Relaxed crystal structures

Mg2VN3 (Cmc21), relaxed in HSE06:
{"group": "Cmc2_1", "cell": {"a": 9.806, "b": 5.771, "c": 5.054}, "sites": [["Mg", "8b", 0.1645, 0.1664, 0], ["V", "4a", 0, 0.336, 0.5048], ["N", "4a", 0, 0.3657, 0.8673], ["N", "8b", 0.1476, 0.1845, 0.4175]]}

K2MgSiTe4 (I-42m), relaxed in HSE06:
{"group": "I-42m", "cell": {"a": 8.669, "c": 7.137}, "sites": [["K", "4c", 0, 0.5, 0], ["Mg", "2a", 0, 0, 0], ["Si", "2b", 0, 0, 0.5], ["Te", "8i", 0.1626, 0.1626, 0.2813]]}
